Relaxed surfaces of Ir24Ge2O3 (P-1)

Miller indices refer to the conventional cell with roughly a = 5.4 Å, b = 5.4 Å, c = 32.8 Å, alpha = 88.4°, beta = 91.3°, gamma = 120.0°. A slab's termination, or an adsorbate's site, needn't be the most stable one. Unless it was free, the lattice is the bulk crystal's, which may come from another functional.

A (001) slab with H added as an adsorbate (4 Ge, 1 H, 48 Ir and 6 O atoms), relaxed in RPBE with the first 49 atoms held:
59
Lattice="5.4161 0 0 -2.6899 4.704 0 0 0 45.5154" pbc="T T F"
O 2.721 1.251 5.735
O -1.952 3.962 5.739
Ge 1.312 0.66 6.698
Ge 3.651 2.444 6.698
O 0.094 2.102 6.755
Ir 1.643 0.122 9.065
Ir 0.298 2.462 9.09
Ir 3.027 2.466 9.066
Ir 4.344 0.085 9.176
Ir 1.656 1.659 11.333
Ir 0.313 3.993 11.332
Ir 3.023 4.009 11.348
Ir 4.369 1.653 11.357
Ir 0.297 0.869 13.619
Ir 3.008 0.87 13.583
Ir -1.042 3.225 13.581
Ir 1.666 3.216 13.612
Ir 1.656 0.086 15.857
Ir 4.364 0.086 15.862
Ir 0.31 2.438 15.862
Ir 3.017 2.439 15.86
Ir 1.661 1.653 18.123
Ir 4.369 1.655 18.119
Ir 0.317 4.006 18.118
Ir 3.024 4.004 18.121
Ir 0.306 0.868 20.379
Ir 3.013 0.868 20.38
Ir -1.04 3.22 20.379
Ir 1.669 3.22 20.38
Ir 1.658 0.083 22.637
Ir 4.367 0.083 22.635
Ir 0.314 2.435 22.637
Ir 3.022 2.435 22.636
Ir 4.373 1.649 24.898
Ir 1.667 1.65 24.895
Ir 0.322 4 24.896
Ir 3.029 4.002 24.892
Ir 0.309 0.865 27.158
Ir 3.016 0.865 27.154
Ir -1.036 3.217 27.154
Ir 1.673 3.216 27.155
Ir 1.668 0.082 29.396
Ir 4.373 0.08 29.433
Ir 0.317 2.43 29.434
Ir 3.024 2.439 29.403
Ir 1.668 1.645 31.667
Ir 4.378 1.662 31.683
Ir 0.322 4.002 31.659
Ir 3.034 3.996 31.683
Ir -1.036 3.195 33.85
Ir 3.034 0.876 33.852
Ir 0.335 0.852 33.993
Ir 1.654 3.229 33.987
Ge 0.778 0.561 36.351
Ge 1.235 3.438 36.355
O -0.56 3.97 36.951
O 1.285 1.949 37.37
O 2.195 4.563 37.372
H -0.801 3.562 37.805

A (001) slab (4 Ge, 48 Ir and 6 O atoms), relaxed in RPBE with the first 49 atoms held:
58
Lattice="5.4161 0 0 -2.6899 4.704 0 0 0 45.5154" pbc="T T F"
O 2.721 1.251 5.735
O -1.952 3.962 5.739
Ge 1.312 0.66 6.698
Ge 3.651 2.444 6.698
O 0.094 2.102 6.755
Ir 1.643 0.122 9.065
Ir 0.298 2.462 9.09
Ir 3.027 2.466 9.066
Ir 4.344 0.085 9.176
Ir 1.656 1.659 11.333
Ir 0.313 3.993 11.332
Ir 3.023 4.009 11.348
Ir 4.369 1.653 11.357
Ir 0.297 0.869 13.619
Ir 3.008 0.87 13.583
Ir -1.042 3.225 13.581
Ir 1.666 3.216 13.612
Ir 1.656 0.086 15.857
Ir 4.364 0.086 15.862
Ir 0.31 2.438 15.862
Ir 3.017 2.439 15.86
Ir 1.661 1.653 18.123
Ir 4.369 1.655 18.119
Ir 0.317 4.006 18.118
Ir 3.024 4.004 18.121
Ir 0.306 0.868 20.379
Ir 3.013 0.868 20.38
Ir -1.04 3.22 20.379
Ir 1.669 3.22 20.38
Ir 1.658 0.083 22.637
Ir 4.367 0.083 22.635
Ir 0.314 2.435 22.637
Ir 3.022 2.435 22.636
Ir 4.373 1.649 24.898
Ir 1.667 1.65 24.895
Ir 0.322 4 24.896
Ir 3.029 4.002 24.892
Ir 0.309 0.865 27.158
Ir 3.016 0.865 27.154
Ir -1.036 3.217 27.154
Ir 1.673 3.216 27.155
Ir 1.668 0.082 29.396
Ir 4.373 0.08 29.433
Ir 0.317 2.43 29.434
Ir 3.024 2.439 29.403
Ir 1.668 1.645 31.667
Ir 4.378 1.662 31.683
Ir 0.322 4.002 31.659
Ir 3.034 3.996 31.683
Ir 3.035 0.866 33.835
Ir 0.32 0.829 33.94
Ir -1.025 3.194 33.921
Ir 1.664 3.189 33.933
O -0.822 3.542 36.24
Ge 0.645 0.282 36.305
Ge 1.041 3.198 36.302
O 1.224 1.681 37.266
O 1.966 4.392 37.27
